Relaxed crystal structures

ScPS4 (P-1), relaxed in r2SCAN+D4:
{"group": "P-1", "cell": {"a": 6.202, "b": 6.459, "c": 6.714, "alpha": 94.06, "beta": 91.42, "gamma": 81.53}, "sites": [["Sc", "2i", 0.2946, 0.3033, 0.0645], ["P", "2i", 0.8099, 0.2648, 0.19], ["S", "2i", 0.9032, 0.2828, 0.9009], ["S", "2i", 0.0774, 0.2378, 0.3652], ["S", "2i", 0.584, 0.5271, 0.2536], ["S", "2i", 0.6171, 1.0363, 0.2151]]}

BiPS4 (P-1), relaxed in r2SCAN+D4:
{"group": "P-1", "cell": {"a": 6.538, "b": 6.652, "c": 6.867, "alpha": 93.49, "beta": 92.87, "gamma": 83.91}, "sites": [["Bi", "2i", 0.2865, 0.2989, 0.0764], ["P", "2i", 0.7979, 0.2595, 0.2078], ["S", "2i", 0.8763, 0.2666, 0.9192], ["S", "2i", 0.0536, 0.2409, 0.3848], ["S", "2i", 0.6001, 0.5165, 0.2694], ["S", "2i", 0.6213, 0.0305, 0.2439]]}

GeSiS4 (I-4), relaxed in r2SCAN+D4:
{"group": "I-4", "cell": {"a": 5.532, "c": 8.874}, "sites": [["Ge", "2a", 0, 0, 0], ["Si", "2c", 0, 0.5, 0.25], ["S", "8g", 0.229, 0.2594, 0.1287]]}

SbPS4 (P-1), relaxed in r2SCAN+D4:
{"group": "P-1", "cell": {"a": 6.362, "b": 6.655, "c": 6.981, "alpha": 91.75, "beta": 92.51, "gamma": 84.06}, "sites": [["Sb", "2i", 0.2884, 0.318, 0.0935], ["P", "2i", 0.793, 0.2594, 0.2078], ["S", "2i", 0.876, 0.2767, 0.9236], ["S", "2i", 0.0616, 0.2462, 0.3792], ["S", "2i", 0.591, 0.5162, 0.2671], ["S", "2i", 0.6181, 0.0312, 0.2464]]}

SbPS4 (C2), relaxed in r2SCAN+D4:
{"group": "I2", "cell": {"a": 5.679, "b": 7.011, "c": 7.317, "beta": 92.29}, "sites": [["Sb", "2a", 0, 0.054, 0], ["P", "2b", 0.5, 0.6711, 0], ["S", "4c", 0.209, 0.0148, 0.6734], ["S", "4c", 0.2825, 0.8289, 0.1639]]}

GeSiS4 (P-42c), relaxed in r2SCAN+D4:
{"group": "P-42c", "cell": {"a": 5.371, "c": 8.982}, "sites": [["Ge", "2e", 0, 0, 0], ["Si", "2b", 0.5, 0, 0.25], ["S", "8n", 0.2674, 0.2445, 0.1245]]}

TiSiS4 (I-4), relaxed in r2SCAN+D4:
{"group": "I-4", "cell": {"a": 5.448, "c": 9.518}, "sites": [["Ti", "2a", 0, 0, 0], ["Si", "2c", 0, 0.5, 0.25], ["S", "8g", 0.2306, 0.2685, 0.127]]}
